Relaxed structures: R-3c Ni3C(01-12) on Fm-3m Au(111)

2 cells of Ni3C(01-12) on 6 of Au(111), with [01-1-1] along [1-21]; the film is strained by +0.6% and −4.1% in the plane and +2.0% along its normal. The learned potential PET-MAD placed the film on the substrate, for up to three pairs of terminations. DFT then relaxed up to 6 Å on each side of the interface, with the rest of the substrate held and the rest of the film rigid, and the same atoms of each slab alone.

The interface (30 Au, 16 C and 48 Ni atoms), relaxed in r2SCAN+rVV10:
94
Lattice="0 5.0357 0 -8.722 0 0 0 0 38.4" pbc="T T F"
Au -8.721 1.676 7.33
Au -5.813 1.676 7.33
Au -2.906 1.676 7.33
Au -7.267 4.194 7.33
Au -4.359 4.194 7.33
Au -1.452 4.194 7.33
Au -7.268 2.514 9.758
Au -4.361 2.514 9.758
Au -1.453 2.514 9.758
Au -5.814 5.032 9.758
Au -2.907 5.032 9.758
Au 0 5.032 9.758
Au -7.268 0.839 12.129
Au -4.361 0.839 12.129
Au -1.454 0.839 12.129
Au -5.815 3.357 12.129
Au -2.907 3.357 12.129
Au 0 3.357 12.129
Au -2.906 1.645 14.473
Au -8.7 1.709 14.492
Au -5.849 1.682 14.506
Au -7.27 4.163 14.47
Au -4.333 4.205 14.503
Au -1.482 4.223 14.489
Au -8.688 0.058 16.753
Au -4.319 2.459 16.763
Au -1.498 2.59 16.768
Au -5.865 4.96 16.777
Au -2.914 0.037 17.345
Au -7.262 2.518 17.33
Ni -0.947 1.192 18.841
Ni -5.362 1.299 18.843
Ni -0.46 3.707 18.842
Ni -4.77 3.817 18.848
Ni -3.229 1.952 19.76
Ni -6.9 4.471 19.764
Ni -7.633 1.944 19.901
Ni -2.494 4.46 19.902
C -6.151 1 20.438
C -1.784 1.044 20.449
C -3.976 3.516 20.438
C -8.345 3.562 20.45
Ni -4.695 0.086 21.098
Ni -0.321 0.114 21.109
Ni -5.434 2.604 21.098
Ni -1.087 2.631 21.108
Ni -6.91 0.808 22.159
Ni -2.558 0.814 22.157
Ni -7.572 3.332 22.157
Ni -3.219 3.325 22.159
Ni -4.67 1.515 23.274
Ni -0.307 1.517 23.276
Ni -5.46 4.033 23.273
Ni -1.101 4.035 23.276
C -6.16 0.615 23.862
C -1.801 0.618 23.862
C -8.33 3.136 23.861
C -3.97 3.133 23.862
Ni -6.854 2.232 24.473
Ni -2.493 2.232 24.473
Ni -7.638 4.75 24.473
Ni -3.277 4.75 24.473
Ni -5.407 0.402 25.573
Ni -1.046 0.402 25.573
Ni -4.723 2.921 25.572
Ni -0.362 2.921 25.572
Ni -7.638 1.092 26.655
Ni -3.277 1.092 26.655
Ni -6.852 3.61 26.656
Ni -2.491 3.61 26.656
C -6.154 0.181 27.271
C -1.793 0.181 27.271
C -8.336 2.699 27.27
C -3.975 2.699 27.27
Ni -5.464 1.794 27.876
Ni -1.103 1.794 27.876
Ni -4.665 4.312 27.876
Ni -0.304 4.312 27.876
Ni -7.604 2.483 28.959
Ni -3.243 2.483 28.959
Ni -6.887 5.002 28.959
Ni -2.526 5.002 28.959
Ni -4.671 0.66 30.099
Ni -0.31 0.66 30.099
Ni -5.46 3.176 30.099
Ni -1.099 3.176 30.099
C -8.382 2.256 30.725
C -4.021 2.256 30.725
C -6.106 4.773 30.729
C -1.745 4.773 30.729
Ni -6.818 1.393 31.058
Ni -2.457 1.393 31.058
Ni -7.673 3.914 31.057
Ni -3.312 3.914 31.057

The strained slab of R-3c Ni3C(01-12) alone (16 C and 48 Ni atoms), relaxed in r2SCAN+rVV10:
64
Lattice="0 5.0357 0 -8.722 0 0 0 0 25.6" pbc="T T F"
Ni -5.039 1.121 6.765
Ni -0.678 1.121 6.766
Ni -5.099 3.639 6.765
Ni -0.737 3.639 6.765
Ni -7.31 2.277 7.385
Ni -2.95 2.277 7.386
Ni -7.189 4.796 7.384
Ni -2.826 4.795 7.386
C -6.146 1.061 8.176
C -1.785 1.061 8.177
C -8.352 3.579 8.176
C -3.992 3.579 8.176
Ni -4.817 0.01 8.972
Ni -0.456 0.01 8.972
Ni -5.32 2.528 8.972
Ni -0.959 2.528 8.972
Ni -6.967 0.808 9.896
Ni -2.606 0.808 9.896
Ni -7.531 3.325 9.896
Ni -3.17 3.326 9.895
Ni -4.661 1.487 11.076
Ni -0.299 1.486 11.075
Ni -5.477 4.005 11.076
Ni -1.116 4.005 11.075
C -6.181 0.604 11.599
C -1.82 0.604 11.599
C -8.318 3.122 11.598
C -3.956 3.122 11.598
Ni -6.857 2.209 12.229
Ni -2.496 2.209 12.229
Ni -7.642 4.727 12.228
Ni -3.281 4.727 12.228
Ni -5.41 0.379 13.328
Ni -1.05 0.379 13.328
Ni -4.727 2.898 13.327
Ni -0.366 2.898 13.327
Ni -7.641 1.069 14.411
Ni -3.28 1.069 14.411
Ni -6.856 3.587 14.411
Ni -2.495 3.587 14.411
C -6.157 0.158 15.026
C -1.796 0.158 15.026
C -8.34 2.676 15.025
C -3.979 2.676 15.025
Ni -5.467 1.771 15.632
Ni -1.106 1.771 15.632
Ni -4.668 4.289 15.631
Ni -0.307 4.289 15.631
Ni -7.607 2.46 16.714
Ni -3.246 2.46 16.714
Ni -6.89 4.979 16.714
Ni -2.529 4.979 16.714
Ni -4.675 0.636 17.855
Ni -0.314 0.636 17.855
Ni -5.464 3.153 17.855
Ni -1.103 3.153 17.855
C -8.386 2.233 18.481
C -4.025 2.233 18.481
C -6.11 4.75 18.485
C -1.749 4.75 18.485
Ni -6.822 1.37 18.814
Ni -2.461 1.37 18.814
Ni -7.677 3.891 18.812
Ni -3.316 3.891 18.812

The interface (30 Au, 16 C and 48 Ni atoms), relaxed in r2SCAN+rVV10:
94
Lattice="0 5.0357 0 -8.722 0 0 0 0 38.4" pbc="T T F"
Au -8.721 1.676 7.223
Au -5.813 1.676 7.223
Au -2.906 1.676 7.223
Au -7.267 4.194 7.223
Au -4.359 4.194 7.223
Au -1.452 4.194 7.223
Au -7.268 2.514 9.651
Au -4.361 2.514 9.651
Au -1.453 2.514 9.651
Au -5.814 5.032 9.651
Au -2.907 5.032 9.651
Au 0 5.032 9.651
Au -7.268 0.839 12.022
Au -4.361 0.839 12.022
Au -1.454 0.839 12.022
Au -5.815 3.357 12.022
Au -2.907 3.357 12.022
Au 0 3.357 12.022
Au -8.693 1.729 14.377
Au -5.84 1.68 14.383
Au -2.891 1.664 14.375
Au -7.267 4.18 14.376
Au -4.326 4.203 14.38
Au -1.476 4.245 14.378
Au -8.693 0.092 16.651
Au -4.322 2.484 16.657
Au -1.46 2.618 16.667
Au -5.83 4.992 16.672
Au -2.893 0.032 16.989
Au -7.248 2.531 16.978
Ni -1.107 1.205 18.825
Ni -5.408 1.312 18.828
Ni -0.243 3.723 18.823
Ni -4.666 3.83 18.829
C -8.326 0.328 19.39
C -3.915 0.389 19.366
C -1.748 2.847 19.385
C -6.151 2.905 19.377
Ni -7.606 1.944 19.924
Ni -2.465 4.461 19.928
Ni -3.231 1.984 19.971
Ni -6.841 4.503 19.969
Ni -4.697 0.144 21.067
Ni -0.355 0.145 21.087
Ni -5.369 2.662 21.072
Ni -0.994 2.662 21.084
Ni -6.821 0.858 22.165
Ni -2.465 0.857 22.164
Ni -7.605 3.373 22.162
Ni -3.246 3.377 22.166
C -6.123 2.469 22.773
C -1.766 2.466 22.778
C -8.302 4.983 22.779
C -3.948 4.987 22.772
Ni -4.638 1.566 23.383
Ni -0.28 1.561 23.384
Ni -5.431 4.084 23.383
Ni -1.066 4.079 23.385
Ni -6.873 2.276 24.479
Ni -2.512 2.276 24.479
Ni -7.557 4.793 24.48
Ni -3.196 4.793 24.48
Ni -5.425 0.447 25.579
Ni -1.064 0.447 25.579
Ni -4.645 2.965 25.579
Ni -0.284 2.965 25.579
C -6.126 2.057 26.191
C -1.765 2.057 26.191
C -8.305 4.574 26.189
C -3.944 4.574 26.189
Ni -7.618 1.155 26.774
Ni -3.257 1.155 26.774
Ni -6.814 3.673 26.774
Ni -2.453 3.673 26.774
Ni -5.379 1.837 27.886
Ni -1.018 1.837 27.886
Ni -4.692 4.356 27.884
Ni -0.331 4.356 27.884
Ni -6.824 0.027 28.925
Ni -2.463 0.027 28.925
Ni -7.608 2.544 28.925
Ni -3.247 2.544 28.925
C -6.149 1.624 29.621
C -1.788 1.624 29.621
C -8.283 4.141 29.619
C -3.922 4.141 29.619
Ni -4.692 0.681 30.21
Ni -0.331 0.681 30.21
Ni -5.38 3.2 30.211
Ni -1.019 3.2 30.211
Ni -7.029 1.489 31.163
Ni -2.668 1.489 31.163
Ni -7.405 4.008 31.164
Ni -3.044 4.008 31.164

The strained slab of R-3c Ni3C(01-12) alone (16 C and 48 Ni atoms), relaxed in r2SCAN+rVV10:
64
Lattice="0 5.0357 0 -8.722 0 0 0 0 25.6" pbc="T T F"
Ni -5.462 1.237 6.713
Ni -1.101 1.237 6.713
Ni -4.6 3.755 6.713
Ni -0.239 3.755 6.713
C -8.261 0.386 7.028
C -3.9 0.387 7.028
C -6.161 2.904 7.028
C -1.8 2.904 7.028
Ni -7.606 1.984 7.647
Ni -3.245 1.984 7.647
Ni -6.816 4.501 7.647
Ni -2.455 4.501 7.648
Ni -4.669 0.159 8.809
Ni -0.308 0.159 8.809
Ni -5.392 2.677 8.809
Ni -1.031 2.676 8.809
Ni -6.814 0.845 9.883
Ni -2.453 0.845 9.883
Ni -7.609 3.363 9.883
Ni -3.248 3.363 9.883
C -6.122 2.458 10.497
C -1.761 2.458 10.497
C -8.302 4.976 10.497
C -3.941 4.976 10.497
Ni -4.639 1.548 11.118
Ni -0.278 1.548 11.118
Ni -5.424 4.066 11.118
Ni -1.063 4.066 11.117
Ni -6.871 2.249 12.2
Ni -2.51 2.249 12.2
Ni -7.554 4.766 12.201
Ni -3.193 4.766 12.201
Ni -5.422 0.42 13.299
Ni -1.061 0.42 13.299
Ni -4.643 2.938 13.3
Ni -0.282 2.938 13.3
C -6.124 2.03 13.911
C -1.763 2.03 13.911
C -8.302 4.547 13.909
C -3.941 4.547 13.909
Ni -7.615 1.128 14.495
Ni -3.254 1.128 14.495
Ni -6.811 3.646 14.495
Ni -2.45 3.646 14.495
Ni -5.376 1.81 15.606
Ni -1.015 1.81 15.606
Ni -4.69 4.329 15.605
Ni -0.329 4.329 15.605
Ni -6.822 0 16.645
Ni -2.461 0 16.645
Ni -7.605 2.517 16.645
Ni -3.244 2.517 16.645
C -6.146 1.597 17.341
C -1.785 1.597 17.341
C -8.28 4.114 17.34
C -3.919 4.114 17.34
Ni -4.689 0.654 17.931
Ni -0.328 0.654 17.931
Ni -5.377 3.173 17.931
Ni -1.016 3.173 17.931
Ni -7.027 1.462 18.884
Ni -2.666 1.462 18.884
Ni -7.403 3.981 18.884
Ni -3.042 3.981 18.884
